Relaxed structures: R-3m KPrO2(0001) on P63/mmc MoTe2(0001)

2 cells of KPrO2(0001) on 2 of MoTe2(0001), with [11-20] along [11-20]; the film is strained by −2.8% and −2.8% in the plane and +2.0% along its normal. The learned potential PET-MAD placed the film on the substrate, for up to three pairs of terminations. DFT then relaxed up to 6 Å on each side of the interface, with the rest of the substrate held and the rest of the film rigid, and the same atoms of each slab alone.

The strained slab of R-3m KPrO2(0001) alone (6 K, 12 O and 6 Pr atoms), relaxed in r2SCAN+rVV10:
24
Lattice="3.5458 0 0 0 6.1415 0 0 0 32" pbc="T T F"
K 1.786 1.106 6.793
O 0.013 2.192 8.328
O 1.786 5.479 8.521
Pr 1.786 3.359 9.527
Pr 0.013 0.271 9.81
O 0.013 4.297 10.879
O 1.785 1.364 10.987
K 0.013 2.33 12.834
K 1.786 5.401 12.834
O 0.012 0.282 14.736
O 1.785 3.353 14.736
Pr 1.785 1.307 16.001
Pr 0.012 4.378 16.001
O 0.013 2.331 17.267
O 1.786 5.402 17.267
K 0.013 0.283 19.167
K 1.786 3.354 19.167
O 1.785 1.254 20.991
O 0.013 4.451 21.093
Pr 0.012 2.34 22.186
Pr 1.784 5.402 22.483
O 1.789 3.288 23.461
O 0.012 0.412 23.666
K 1.786 1.518 25.264
